Relaxed crystal structures

MnNi3 (I4/mmm), relaxed in r2SCAN:
{"group": "I4/mmm", "cell": {"a": 3.561, "c": 14.135}, "sites": [["Mn", "4e", 0, 0, 0.1247], ["Ni", "4c", 0, 0.5, 0], ["Ni", "4d", 0, 0.5, 0.25], ["Ni", "4e", 0, 0, 0.3745]]}
